Relaxed structures from a DFT study of an O vacancy near the interface of HfO2/SiO2 on Si(001)

They can include metastable forms and reference structures, such as a clean host or a free molecule. Learned potentials proposed many of the starting structures, and made any amorphous part.

A periodic cell (H8Hf66O259Si244, charge +2), relaxed in HSE06:
577
Lattice="10.8885 10.8885 0 -10.8885 10.8885 0 1.0762 -0.3654 37.9438" pbc="T T T"
O -8.035 13.604 0.118
O 2.859 13.611 0.138
O -2.564 8.099 0.166
O -2.569 18.984 0.187
Si -1.434 9.264 0.264
Si -6.858 14.726 0.273
Si 4.037 14.731 0.293
Si -1.429 20.139 0.268
Si 1.598 1.72 0.41
Si 1.996 7.045 0.382
Si -6.781 9.392 0.422
Si 4.097 9.372 0.416
Si 1.606 12.613 0.44
Si 2.014 17.945 0.375
Si -3.69 6.971 0.482
Si -3.694 17.856 0.497
Si -1.714 3.567 0.615
Si -3.39 12.666 0.579
Si 7.509 12.677 0.59
Si -1.716 14.445 0.617
Si 0.239 8.148 1.545
Si 0.245 19.028 1.544
Si -8.06 10.94 1.617
Si 2.834 10.931 1.62
Si 3.028 5.45 1.707
Si -5.252 8.192 1.737
Si 5.63 8.189 1.742
Si -2.409 10.896 1.719
Si 8.483 10.892 1.715
Si -5.221 13.662 1.653
Si 5.672 13.662 1.664
Si 3.029 16.347 1.712
Si 0.105 2.757 1.842
Si -2.583 5.385 1.787
Si -2.581 16.266 1.79
Si 0.102 13.649 1.858
Si -1.107 6.792 2.987
Si -9.361 9.531 2.991
Si 1.526 9.531 2.994
Si -3.857 9.564 3.045
Si 7.03 9.565 3.043
Si -6.621 12.265 2.974
Si 4.271 12.259 2.977
Si -1.104 17.674 2.986
Si 1.56 4.152 3.058
Si -6.543 6.799 3.117
Si 4.34 6.792 3.116
Si -3.967 14.991 3.147
Si 1.56 15.048 3.063
Si -1.101 1.287 3.181
Si -3.963 4.108 3.151
Si -1.103 12.175 3.188
Si -2.537 2.706 4.422
Si 0.212 5.487 4.426
Si -7.975 8.188 4.373
Si -2.484 8.161 4.364
Si 2.911 8.185 4.372
Si -5.26 10.914 4.375
Si 5.631 10.912 4.378
Si -7.961 13.626 4.37
Si -2.541 13.593 4.424
Si 2.927 13.626 4.367
Si 0.212 16.376 4.432
Si -2.484 19.047 4.359
Si -5.245 5.466 4.527
Si -10.63 10.834 4.486
Si 0.258 10.834 4.489
Si -5.245 16.351 4.525
Si -6.604 9.542 5.748
Si 4.284 9.539 5.747
Si -1.156 4.09 5.757
Si 4.252 4.08 5.791
Si -3.832 6.834 5.794
Si 1.567 6.844 5.765
Si -1.152 9.496 5.784
Si -9.282 12.258 5.776
Si -3.907 12.251 5.767
Si 1.606 12.26 5.776
Si 6.983 12.252 5.765
Si -1.157 14.977 5.758
Si 4.25 14.968 5.788
Si -3.831 17.72 5.791
Si 1.568 17.733 5.766
Si -1.153 20.383 5.78
Si 0.214 2.729 7.115
Si -2.495 5.448 7.149
Si 2.911 5.475 7.118
Si -5.227 8.192 7.123
Si 0.209 8.159 7.149
Si 5.662 8.19 7.121
Si -7.935 10.905 7.147
Si -2.523 10.888 7.098
Si 2.952 10.906 7.144
Si 8.363 10.885 7.096
Si -5.25 13.617 7.126
Si 0.213 13.617 7.117
Si 5.636 13.617 7.122
Si -2.495 16.336 7.149
Si 2.91 16.361 7.119
Si 0.207 19.046 7.149
Si -1.173 1.363 8.455
Si -3.892 4.083 8.476
Si 1.562 4.118 8.468
Si -6.595 6.81 8.473
Si -1.143 6.809 8.517
Si 4.295 6.813 8.474
Si -9.317 9.528 8.481
Si -3.858 9.549 8.482
Si 1.571 9.532 8.482
Si 7.027 9.547 8.482
Si -6.571 12.266 8.508
Si -1.172 12.254 8.46
Si 4.314 12.267 8.506
Si -3.888 14.972 8.482
Si 1.56 15.005 8.472
Si -1.143 17.695 8.52
Si 2.957 2.79 9.812
Si -5.24 5.447 9.842
Si 5.651 5.45 9.843
Si -7.935 8.182 9.842
Si 2.954 8.187 9.841
Si 0.17 10.873 9.811
Si 11.057 10.869 9.805
Si -2.538 13.601 9.84
Si 8.344 13.597 9.83
Si 2.953 13.674 9.817
Si 0.215 5.447 9.862
Si -2.518 8.182 9.856
Si 8.366 8.179 9.857
Si -5.187 10.913 9.852
Si 5.695 10.912 9.85
Si 0.212 16.332 9.869
Si 1.564 1.383 11.038
Si 1.561 12.274 11.055
Si -1.205 4.092 11.16
Si 4.318 4.109 11.248
Si -3.897 6.821 11.192
Si 1.587 6.828 11.196
Si 6.989 6.821 11.201
Si -6.523 9.531 11.176
Si -1.181 9.544 11.244
Si 4.357 9.538 11.183
Si 9.704 9.541 11.241
Si -1.203 14.982 11.181
Si 4.315 14.994 11.249
Si 1.587 17.711 11.201
Si 7.026 12.249 11.264
Si -3.858 12.251 11.27
Si 0.168 2.658 12.386
Si -7.908 10.985 12.361
Si 2.971 10.984 12.382
Si 0.173 13.55 12.416
Si -2.542 5.474 12.541
Si 2.968 5.522 12.578
Si -5.197 8.175 12.615
Si 0.222 8.181 12.556
Si 5.684 8.183 12.617
Si -5.208 13.626 12.637
Si 5.676 13.621 12.635
Si -2.547 16.365 12.56
Si 2.967 16.404 12.587
Si 0.218 19.067 12.554
Si -2.554 10.855 12.68
Si 8.329 10.853 12.674
Si 1.52 4.048 13.655
Si -9.207 9.614 13.691
Si 1.67 9.613 13.718
Si 1.526 14.941 13.692
Si -1.155 6.825 13.908
Si -6.608 12.21 13.9
Si -1.101 12.22 13.91
Si 4.276 12.215 13.915
Si 9.788 12.221 13.887
Si -1.158 17.723 13.922
Si -3.864 4.129 13.983
Si -6.621 6.906 14.03
Si 4.255 6.921 14.03
Si -3.874 15.02 14.005
Si -3.879 9.483 14.13
Si 7.003 9.489 14.134
Si 2.612 2.532 15.012
Si 0.05 5.183 15.03
Si 0.573 0.199 15.099
Si -2.155 2.983 15.147
Si 0.567 11.084 15.137
Si 2.615 13.42 15.052
Si 0.04 16.079 15.052
Si -7.597 8.772 15.155
Si 3.28 8.777 15.186
Si -5.791 10.405 15.198
Si 5.092 10.408 15.21
Si -2.162 13.868 15.169
Si -5.011 5.753 15.298
Si 5.861 5.776 15.299
Si -2.645 7.85 15.447
Si 8.238 7.864 15.461
O 1.565 1.407 15.579
O -1.041 4.09 15.648
O 1.566 12.291 15.596
O -1.052 14.985 15.661
O -3.821 6.769 15.758
O 7.065 6.777 15.756
H 0.841 5.797 16.119
H 0.812 16.698 16.153
O 3.026 3.403 16.329
O 3.03 14.245 16.396
O 0.32 10.252 16.536
O -2.716 13.109 16.51
O 8.16 13.119 16.484
O 0.304 21.12 16.48
H -5.526 10.822 16.605
H 5.369 10.829 16.614
O 2.494 19.522 16.617
O 5.151 5.413 16.725
O 2.493 8.643 16.657
O 5.199 16.223 16.723
O -1.978 8.098 16.946
O -2.008 19.009 16.971
Si 1.284 20.237 17.434
Si 1.295 9.365 17.494
Si 2.59 3.417 17.878
Si 2.574 14.312 17.939
O -4.404 14.445 17.944
O -0.825 5.935 17.989
Si -3.014 13.623 18.006
Si 7.891 13.59 17.997
O 6.46 14.344 18.019
O -0.896 16.842 18.032
O 1.077 4.006 18.082
Si 5.317 4.652 18.122
O 1.066 14.936 18.091
Si 5.336 15.497 18.141
Si -1.086 7.521 18.175
O 0.342 8.273 18.215
Si -1.097 18.439 18.19
O 0.355 19.136 18.163
O -8.207 12.795 18.418
O -1.663 3.506 18.482
O -1.659 14.388 18.507
O 3.823 4.208 18.601
Si -0.381 4.512 18.624
O -8.943 10.266 18.589
O 1.991 10.27 18.647
O 2.617 12.83 18.556
O 3.828 15.108 18.63
Si -0.396 15.424 18.651
O 7.639 12.325 18.948
O -3.392 12.399 18.972
O -4.919 5.547 19.315
O 5.901 5.565 19.334
Si -8.81 11.664 19.364
Si 2.029 11.658 19.468
O -1.847 7.724 19.633
O -1.78 18.758 19.669
O 0.599 1.334 19.805
O 0.505 12.097 19.845
O 6.767 10.077 20.005
O -4.279 10.15 20.077
O -0.196 4.729 20.217
O -0.181 15.658 20.23
Si 7.635 11.436 20.273
Si -3.405 11.512 20.3
O -1.834 11.167 20.571
O 9.221 11.157 20.594
O -7.907 11.475 20.69
Si -4.538 5.196 20.842
O 2.89 11.512 20.829
Si -4.525 16.083 20.836
Si -0.358 1.068 21.05
Si -0.512 11.923 21.055
O -3.077 15.453 21.123
O -3.088 4.585 21.212
Si -1.649 7.963 21.221
Hf 6 8.809 21.278
Si -1.672 18.94 21.271
Hf -4.838 8.827 21.387
O 6.344 6.674 21.529
O -5.596 15.035 21.512
O 5.235 15.06 21.454
O -4.586 6.662 21.566
O -0.496 8.941 21.59
O 7.098 12.144 21.615
O -3.923 12.23 21.647
O 3.237 16.712 21.684
Hf -1.161 4.494 21.835
O 3.286 5.763 21.799
Hf -1.182 15.368 21.828
O -0.609 19.938 21.842
O -0.755 2.421 21.942
O -0.812 13.323 21.884
O -6.696 8.321 21.989
O 4.164 8.258 21.964
O 2.794 3.207 22.129
O -1.529 6.567 22.112
O -2.991 8.485 22.051
O 7.825 8.568 22.06
O -1.557 17.508 22.069
O 1.651 18.796 22.09
O 0.53 0.373 22.245
O 1.58 7.716 22.181
O 2.794 14.081 22.153
Si 3.836 15.292 22.19
Si 3.9 4.352 22.258
O 0.158 11.179 22.337
Si 3.033 7.21 22.434
Si 3.044 18.142 22.385
O 5.425 10.287 22.548
Hf -8.015 12 22.576
Hf 3.09 11.973 22.717
O -5.172 10.084 22.908
Hf 0.709 9.268 23.114
O 0.356 4.931 23.204
O 0.371 15.719 23.177
Hf 0.766 20.196 23.189
Hf -3.322 6.588 23.32
Hf 7.585 6.703 23.328
O 2.602 10.008 23.272
O -8.17 10.145 23.535
Hf 6.562 11.777 23.483
Hf -4.231 11.812 23.562
O 4.848 12.827 23.562
O -6.37 12.471 23.695
O 1.562 12.728 23.726
O 1.553 1.944 23.811
O -4.449 4.986 23.836
Hf -0.481 12.438 23.947
O 3.798 15.492 23.852
O -2.044 15.872 23.921
O -4.446 15.979 23.888
Hf -0.456 1.628 23.975
O 3.896 4.454 23.952
O -2.033 4.897 24.042
O 8.4 12.92 23.99
O -2.412 13.126 23.963
O 3.348 7.194 24.101
O 5.882 7.672 24.08
Hf 4.451 9.245 24.117
O 3.329 18.102 24.062
Hf 1.775 3.916 24.222
O -4.992 7.598 24.212
Hf -6.471 9.125 24.219
Hf 1.805 14.727 24.206
O 0.596 18.708 24.582
O 0.574 7.858 24.661
O -0.196 10.605 24.748
O 10.661 10.675 24.69
Hf -0.478 16.97 24.732
Hf -0.467 6.119 24.793
O -2.201 7.359 24.836
O -3.218 10.606 24.766
O -2.167 18.367 24.815
O 6.245 10.189 24.86
Hf 7.482 14.51 25.028
Hf -3.333 14.631 25.017
Hf 4.99 16.768 25.013
Hf 5.054 6.028 25.055
O 3.73 11.205 25.104
O 0.056 3.107 25.299
O -4.439 12.91 25.284
O 0.101 13.918 25.295
O 1.309 5.516 25.545
O 6.571 12.586 25.507
O 1.331 16.349 25.491
Hf -6.385 13.455 25.565
O -5.779 10.474 25.688
Hf 4.522 13.068 25.705
O 2.604 3.109 25.918
O 2.704 13.888 25.915
O 3.695 8.783 26.031
O 5.557 14.873 25.971
Hf 2.159 7.323 26.063
O -7.496 8.853 26.068
O -5.335 15.081 26.082
Hf 2.049 18.194 26.096
O -4.22 6.146 26.331
O 6.68 6.379 26.397
O 3.708 6.022 26.531
O 8.698 9.755 26.524
O 3.735 16.967 26.543
Hf -3.921 10.538 26.569
O -1.09 16.944 26.646
Hf 6.927 10.653 26.694
Hf -2.741 7.468 26.779
Hf 8.331 7.597 26.833
Hf -0.321 10.407 26.756
Hf 10.644 10.436 26.763
O -9.191 11.527 26.849
O -2.862 3.778 26.92
O -0.86 6.521 26.925
O -2.076 9.439 26.888
Hf 3.093 10.495 26.932
O 1.489 11.631 26.925
O -2.933 14.683 26.942
O 0.882 19.709 26.922
O 1.259 9.066 26.967
O -0.848 1.469 27.055
O -0.995 12.267 27.055
Hf 1.023 2.608 27.199
Hf -7.432 10.531 27.217
Hf 0.915 13.568 27.185
O -6.458 12.403 27.282
O -4.376 8.677 27.382
O 4.701 11.795 27.37
O 6.503 8.926 27.589
Hf 6.476 15.721 27.934
Hf -4.395 15.889 27.948
O -3.772 12 28.026
O 2.041 6.961 28.138
O 1.883 17.714 28.143
O -0.472 3.882 28.182
O 7.28 12.032 28.151
O -0.553 14.729 28.209
Hf -2.09 13.343 28.33
O 2.203 14.633 28.348
O -1.136 18.719 28.297
O 2.257 3.746 28.374
Hf 8.888 13.339 28.362
O -2.855 6.195 28.538
O 4.898 14.531 28.488
Hf 3.329 16.306 28.499
Hf 3.391 5.474 28.556
O -2.904 16.988 28.646
O 4.87 3.864 28.652
O -5.685 6.343 28.838
O -8.444 9.676 28.827
O -6.034 10.213 28.841
Hf -0.967 5.698 28.854
O 5.179 6.502 28.868
O 2.93 9.719 28.911
O -0.23 10.138 28.895
O 10.526 10.309 28.867
Hf -0.98 16.676 28.852
Hf 0.677 19.322 28.996
Hf 1.122 8.593 29.05
Hf -5.378 12.908 29.061
Hf -5.21 8.289 29.215
Hf 5.595 12.715 29.228
O 0.957 1.807 29.346
Hf 5.75 8.417 29.413
O 0.901 12.702 29.378
O -3.64 14.293 29.381
O 7.33 14.352 29.404
O 5.451 10.581 29.77
O -0.007 7.122 29.868
O -7.116 12.285 29.937
O 3.712 12.404 29.905
Hf 2.362 2.926 30.243
O -3.596 8.406 30.234
O -1.672 12.671 30.202
Hf 2.325 13.833 30.245
O 0.172 17.727 30.194
O 9.281 12.764 30.257
O 2.782 5.124 30.396
O 7.349 8.219 30.39
O 2.913 15.949 30.387
Hf -7.545 10.266 30.452
Hf 3.645 10.429 30.643
Hf -0.031 11.338 30.562
Hf 10.852 11.336 30.567
O -1.3 4.62 30.747
O -6.44 8.61 30.836
O -1.368 15.488 30.794
O 1.071 9.358 30.938
O 0.924 20.233 30.894
O 4.438 8.548 30.959
O -5.034 13.305 31.213
O 5.849 13.398 31.245
Hf -3.002 14.09 31.384
Hf 7.924 14.102 31.416
O 1.931 0.835 31.584
O 1.918 11.75 31.633
O 1.078 3.632 31.712
O 1.045 14.581 31.679
Si -3.205 8.466 31.805
O 3.561 3.389 32.012
Si -0.278 4.463 31.989
O -1.727 7.914 32.016
Si 7.695 8.375 31.959
Si -0.324 15.373 32.023
O -3.787 4.918 32.06
O 3.489 14.257 32.089
O -3.868 15.764 32.069
Hf 0.257 7.899 32.161
O 2.421 18.095 32.219
O -1.727 18.707 32.187
Hf 0.262 18.727 32.173
O 2.407 7.218 32.259
O -3.45 9.983 32.285
O -1.014 10.94 32.26
O 9.848 10.939 32.251
O 7.441 9.909 32.374
Hf 2.575 5.188 32.484
O 0.354 5.844 32.506
Si -6.041 13.441 32.498
Si 4.819 13.475 32.517
Hf 2.512 16.07 32.47
O -4.359 7.589 32.624
O -3.042 12.592 32.637
O 7.81 12.557 32.609
O -7.731 9.823 32.661
O 0.349 16.688 32.668
O 6.491 7.543 32.761
O 3.182 9.841 32.769
O 4.234 11.974 32.813
Hf -6.827 7.958 32.945
Si -2.478 11.122 32.932
Si 8.398 11.099 32.943
O -6.657 11.995 32.908
O 4.755 16.858 32.911
O 4.701 5.93 32.961
Si -4.485 5.961 33.045
Hf 4.052 7.962 33.003
Si -8.155 11.351 32.988
Si 2.705 11.368 33.032
O -1.126 3.599 33.087
Si 6.361 5.896 33.103
O -1.114 14.466 33.126
O -5.454 14.166 33.833
O 0.244 8.719 33.92
O 5.43 14.164 33.851
O 0.275 19.598 33.937
O 1.894 0.781 34.29
O 1.895 11.677 34.344
O 2.374 5.213 34.425
O 2.482 16.111 34.417
O -3.705 5.884 34.468
O -2.631 10.933 34.545
O -3.7 16.687 34.498
O 8.276 10.957 34.562
Si -0.914 3.436 34.762
O 3.395 7.604 34.831
Si -0.905 14.309 34.786
O 3.429 18.526 34.782
O 0.608 2.874 35.082
O 0.629 13.78 35.115
O -1.655 7.471 35.216
O -1.632 18.32 35.237
O 3.475 2.52 35.306
O -1.277 4.919 35.276
O -2.088 13.354 35.278
O 3.487 13.399 35.325
O 8.77 13.398 35.251
O -1.277 15.775 35.333
Si 1.947 1.937 35.444
Si -0.173 8.15 35.378
Si -5.783 13.652 35.37
Si 5.111 13.66 35.393
Si 2.464 17.363 35.439
Si -0.146 19.01 35.376
Si -2.427 6.07 35.47
Si 2.405 6.456 35.461
O -4.692 12.43 35.501
O 6.197 12.435 35.516
Si 1.952 12.842 35.486
Si -2.422 16.929 35.494
Si -3.082 12.101 35.576
Si 7.81 12.124 35.58
O 0.904 7.001 35.709
O 0.951 17.87 35.698
O -0.107 9.232 36.602
O -5.457 14.66 36.604
O 5.441 14.668 36.624
O -0.091 20.087 36.61
O 1.87 1.238 36.895
O 2.821 5.894 36.916
O 1.872 12.136 36.931
O 2.887 16.807 36.896
O -3.051 6.008 36.958
O -3.065 16.897 36.977
H 5.814 9.577 37.144
O -2.757 11.647 37.075
O 8.154 11.68 37.075
H -0.181 3.613 37.215
H -5.061 9.599 37.152
H -0.162 14.499 37.229
O -6.791 7.9 37.886
O 4.089 7.876 37.879
